Relaxed structures: Fm-3m Rb2TeCl6(110) on I-42d CuInSe2(110)

2 cells of Rb2TeCl6(110) on 3 of CuInSe2(110), with [1-10] along [1-11]; the film is strained by −0.9% and −1.2% in the plane and +1.1% along its normal. The learned potential PET-MAD placed the film on the substrate, for up to three pairs of terminations. DFT then relaxed up to 6 Å on each side of the interface, with the rest of the substrate held and the rest of the film rigid, and the same atoms of each slab alone.

The interface (72 Cl, 33 Cu, 33 In, 24 Rb, 66 Se and 12 Te atoms), relaxed in r2SCAN+rVV10:
240
Lattice="7.1032 0 0 -0.067 20.0671 0 0 0 57.6" pbc="T T F"
Se 2.552 0.927 6.876
Se 0.162 7.616 6.876
Se 4.876 14.305 6.876
Se 4.715 4.078 7.043
Se 2.325 10.767 7.043
Se 7.038 17.456 7.043
In 5.195 6.515 7.748
In 2.805 13.204 7.748
In 0.415 19.893 7.748
Cu 2.667 3.074 7.765
Cu 0.277 9.763 7.765
Cu 4.99 16.452 7.765
Cu 3.309 0.126 8.985
Cu 0.919 6.815 8.985
Cu 5.632 13.504 8.985
Se 1.193 4.343 9.088
Se 5.906 11.032 9.088
Se 3.516 17.721 9.088
In 5.916 3.265 9.19
In 3.526 9.954 9.19
In 1.136 16.643 9.19
Se 5.732 0.689 9.321
Se 3.342 7.378 9.321
Se 0.952 14.067 9.321
Se 2.285 0.762 11.089
Se 6.998 7.451 11.089
Se 4.608 14.14 11.089
In 2.359 3.377 11.212
Cu 4.705 6.684 11.196
In -0.031 10.066 11.212
Cu 2.314 13.372 11.196
In 4.682 16.756 11.212
Cu 7.028 20.061 11.196
Se 4.801 4.273 11.347
Se 2.411 10.962 11.347
Se 0.021 17.651 11.347
Se 5.988 0.937 13.137
Se 3.598 7.626 13.137
Se 1.207 14.315 13.137
In 3.552 0 13.261
Cu 5.908 3.345 13.261
In 1.161 6.689 13.261
Cu 3.518 10.034 13.261
In 5.875 13.378 13.261
Cu 1.128 16.723 13.261
Se 1.099 4.08 13.384
Se 5.812 10.769 13.384
Se 3.422 17.458 13.384
Se 4.65 4.08 15.183
Se 2.26 10.769 15.183
Se 6.973 17.458 15.183
In 0 0 15.306
Cu 2.357 3.345 15.306
In 4.713 6.689 15.306
Cu -0.034 10.034 15.306
In 2.323 13.378 15.306
Cu 4.68 16.723 15.306
Se 2.436 0.937 15.43
Se 0.046 7.626 15.43
Se 4.759 14.315 15.43
Se 1.241 4.282 17.229
Se 5.954 10.971 17.229
Se 3.564 17.66 17.229
Cu 3.552 0 17.352
In 5.908 3.345 17.352
Cu 1.161 6.689 17.352
In 3.518 10.034 17.352
Cu 5.875 13.378 17.352
In 1.128 16.723 17.352
Se 5.845 0.735 17.476
Se 3.455 7.424 17.476
Se 1.065 14.113 17.476
Se 2.294 0.735 19.274
Se 7.007 7.424 19.274
Se 4.617 14.113 19.274
Cu 0 0 19.398
In 2.357 3.345 19.398
Cu 4.713 6.689 19.398
In -0.034 10.034 19.398
Cu 2.323 13.378 19.398
In 4.68 16.723 19.398
Se 4.793 4.282 19.521
Se 2.403 10.971 19.521
Se 0.012 17.66 19.521
Se 5.988 0.937 21.32
Se 3.598 7.626 21.32
Se 1.207 14.315 21.32
In 3.552 0 21.443
Cu 5.908 3.345 21.443
In 1.161 6.689 21.443
Cu 3.518 10.034 21.443
In 5.875 13.378 21.443
Cu 1.128 16.723 21.443
Se 1.099 4.08 21.567
Se 5.812 10.769 21.567
Se 3.422 17.458 21.567
Se 4.666 4.068 23.403
Se 2.263 10.749 23.358
Cu 4.734 16.671 23.42
Se 6.996 17.491 23.371
In 7.102 0.036 23.499
Cu 2.368 3.353 23.486
In 4.722 6.688 23.482
Cu 7.063 10.04 23.495
In 2.324 13.353 23.466
Se 2.449 0.94 23.606
Se 0.049 7.629 23.625
Se 4.763 14.28 23.655
Se 1.206 4.407 25.321
Se 3.61 17.612 25.325
Se 5.938 10.991 25.409
In 3.547 9.966 25.514
Se 0.984 14.196 25.538
Cu 3.454 19.998 25.524
In 5.941 3.373 25.598
Se 3.432 7.37 25.627
In 1.135 16.814 25.579
Se 5.817 0.758 25.668
Cu 1.058 6.848 25.691
Cu 5.775 13.401 25.701
Cu 0.304 19.886 27.044
In 2.458 3.068 27.12
Cu 2.456 13.283 27.126
In 0.075 9.776 27.346
Se 2.498 0.609 27.548
In 4.778 16.82 27.505
Cu 4.77 6.895 27.585
Se 2.383 10.968 27.563
Se 4.578 14.163 27.647
Se 4.665 4.443 27.732
Se 0.017 7.3 27.755
Se 0.089 17.655 27.805
Cl 0.936 13.89 29.013
Cl 1.021 3.666 29.196
Cl 3.606 8.046 29.168
Cl 3.389 17.828 29.225
Cl 6.057 10.791 29.504
Cl 5.707 0.827 29.907
Te 5.814 13.467 30.111
Te 5.679 3.327 30.326
Rb 1.927 0.494 30.82
Cl 5.721 15.809 30.846
Rb 2.145 10.496 30.851
Cl 5.689 5.751 30.991
Rb 2.068 6.07 30.952
Rb 2.07 15.789 31.236
Cl 3.683 3.096 31.75
Cl 3.8 13.077 31.723
Cl 0.161 13.082 32.407
Cl 0.04 2.956 32.543
Cl 0.341 8.396 32.645
Cl 4.031 8.398 32.7
Cl 0.292 18.309 32.658
Cl 3.968 18.37 32.674
Rb 5.746 15.657 34.335
Cl 2.221 0.796 34.446
Rb 5.785 5.716 34.358
Cl 2.216 5.756 34.362
Te 2.201 8.332 34.445
Rb 5.74 10.872 34.401
Rb 5.735 0.746 34.485
Cl 2.208 10.854 34.48
Cl 2.192 15.767 34.501
Te 2.161 18.34 34.456
Cl 0.427 3.277 36.245
Cl 3.964 3.279 36.245
Cl 0.396 8.296 36.239
Cl 3.961 8.295 36.239
Cl 0.393 13.311 36.245
Cl 3.931 13.312 36.245
Cl 0.362 18.33 36.239
Cl 3.927 18.329 36.239
Cl 5.75 0.731 38.056
Rb 2.203 0.765 38.055
Te 5.747 3.278 38.054
Rb 2.188 5.792 38.054
Cl 5.744 5.826 38.053
Rb 2.17 10.799 38.055
Cl 5.716 10.764 38.056
Te 5.713 13.312 38.054
Rb 2.154 15.825 38.054
Cl 5.71 15.859 38.053
Cl 0.426 3.278 39.864
Cl 3.964 3.28 39.864
Cl 0.396 8.295 39.87
Cl 3.961 8.294 39.87
Cl 0.393 13.312 39.864
Cl 3.931 13.313 39.864
Cl 0.362 18.329 39.87
Cl 3.928 18.327 39.87
Cl 2.209 0.809 41.678
Rb 5.756 0.775 41.679
Cl 2.182 5.748 41.68
Rb 5.738 5.782 41.68
Te 2.179 8.295 41.679
Cl 2.175 10.843 41.678
Rb 5.723 10.808 41.679
Cl 2.148 15.781 41.68
Rb 5.705 15.816 41.68
Te 2.145 18.329 41.679
Cl 0.427 3.277 43.494
Cl 3.964 3.279 43.495
Cl 0.396 8.296 43.488
Cl 3.961 8.295 43.488
Cl 0.393 13.311 43.494
Cl 3.931 13.312 43.495
Cl 0.362 18.33 43.488
Cl 3.927 18.329 43.488
Rb 2.204 0.729 45.321
Cl 5.746 0.74 45.265
Te 5.747 3.281 45.296
Rb 2.188 5.825 45.323
Cl 5.745 5.819 45.263
Rb 2.171 10.762 45.321
Cl 5.713 10.774 45.265
Te 5.714 13.315 45.296
Rb 2.154 15.858 45.323
Cl 5.712 15.852 45.263
Cl 3.975 3.284 47.146
Cl 0.428 8.296 47.114
Cl 3.93 8.288 47.114
Cl 3.942 13.318 47.146
Cl 0.394 18.33 47.114
Cl 3.896 18.322 47.114
Cl 0.412 3.28 47.151
Cl 0.378 13.314 47.151
Rb 5.76 0.6 48.698
Rb 5.736 5.96 48.712
Rb 5.727 10.634 48.698
Rb 5.702 15.994 48.712
Cl 2.214 0.815 48.953
Cl 2.176 5.745 48.965
Te 2.18 8.298 49.042
Cl 2.18 10.848 48.953
Cl 2.143 15.778 48.965
Te 2.147 18.332 49.042
Cl 0.311 8.302 50.703
Cl 4.053 8.3 50.699
Cl 0.278 18.336 50.703
Cl 4.019 18.334 50.699

The strained slab of Fm-3m Rb2TeCl6(110) alone (72 Cl, 24 Rb and 12 Te atoms), relaxed in r2SCAN+rVV10:
108
Lattice="7.1032 0 0 -0.067 20.0671 0 0 0 35.84" pbc="T T F"
Cl 0.479 3.316 7.096
Cl 3.859 3.316 7.096
Cl 0.445 13.349 7.096
Cl 3.825 13.35 7.096
Cl 5.72 0.764 8.838
Te 5.72 3.312 8.76
Cl 5.72 5.861 8.848
Cl 5.687 10.797 8.838
Te 5.687 13.346 8.76
Cl 5.686 15.894 8.848
Rb 2.172 0.977 9.081
Rb 2.166 5.647 9.088
Rb 2.139 11.01 9.081
Rb 2.132 15.681 9.088
Cl 0.381 3.307 10.682
Cl 3.957 3.312 10.683
Cl 0.37 8.332 10.657
Cl 3.929 8.329 10.655
Cl 0.347 13.341 10.682
Cl 3.923 13.345 10.683
Cl 0.337 18.366 10.657
Cl 3.896 18.362 10.655
Cl 2.182 0.833 12.523
Rb 5.729 0.851 12.452
Cl 2.153 5.789 12.521
Rb 5.71 5.77 12.454
Te 2.15 8.329 12.494
Cl 2.148 10.867 12.523
Rb 5.696 10.884 12.452
Cl 2.12 15.823 12.521
Rb 5.676 15.803 12.454
Te 2.117 18.362 12.494
Cl 0.399 3.31 14.298
Cl 3.936 3.311 14.298
Cl 0.368 8.329 14.292
Cl 3.933 8.328 14.292
Cl 0.365 13.343 14.298
Cl 3.903 13.345 14.298
Cl 0.335 18.363 14.292
Cl 3.9 18.361 14.292
Rb 2.175 0.798 16.107
Cl 5.722 0.763 16.108
Te 5.719 3.311 16.107
Rb 2.16 5.824 16.107
Cl 5.716 5.858 16.105
Rb 2.142 10.831 16.107
Cl 5.689 10.797 16.108
Te 5.686 13.345 16.107
Rb 2.126 15.857 16.107
Cl 5.682 15.892 16.105
Cl 0.398 3.311 17.916
Cl 3.936 3.312 17.916
Cl 0.368 8.328 17.922
Cl 3.934 8.326 17.922
Cl 0.365 13.344 17.916
Cl 3.903 13.346 17.916
Cl 0.334 18.361 17.922
Cl 3.9 18.36 17.922
Cl 2.181 0.842 19.73
Rb 5.728 0.807 19.731
Cl 2.154 5.78 19.732
Rb 5.71 5.815 19.732
Te 2.151 8.328 19.731
Rb 5.695 10.841 19.731
Cl 2.147 10.875 19.73
Cl 2.12 15.814 19.732
Rb 5.677 15.848 19.732
Te 2.117 18.361 19.731
Cl 0.399 3.31 21.547
Cl 3.936 3.311 21.547
Cl 0.368 8.329 21.541
Cl 3.933 8.328 21.541
Cl 0.365 13.343 21.547
Cl 3.903 13.345 21.547
Cl 0.335 18.363 21.541
Cl 3.9 18.361 21.541
Cl 5.718 0.772 23.317
Te 5.72 3.314 23.349
Cl 5.717 5.851 23.315
Cl 5.685 10.806 23.317
Te 5.686 13.348 23.349
Cl 5.684 15.885 23.315
Rb 2.176 0.761 23.373
Rb 2.16 5.857 23.375
Rb 2.143 10.795 23.373
Rb 2.126 15.891 23.375
Cl 0.384 3.313 25.203
Cl 3.947 3.317 25.199
Cl 0.4 8.329 25.166
Cl 3.902 8.321 25.166
Cl 0.35 13.346 25.203
Cl 3.914 13.35 25.199
Cl 0.366 18.363 25.166
Cl 3.868 18.354 25.166
Rb 5.732 0.633 26.75
Rb 5.708 5.992 26.764
Rb 5.699 10.666 26.75
Rb 5.675 16.026 26.764
Cl 2.186 0.847 27.005
Cl 2.148 5.777 27.017
Cl 2.152 10.881 27.005
Cl 2.115 15.811 27.017
Te 2.152 8.331 27.094
Te 2.119 18.364 27.094
Cl 0.283 8.335 28.755
Cl 4.025 8.333 28.751
Cl 0.25 18.368 28.755
Cl 3.991 18.366 28.751
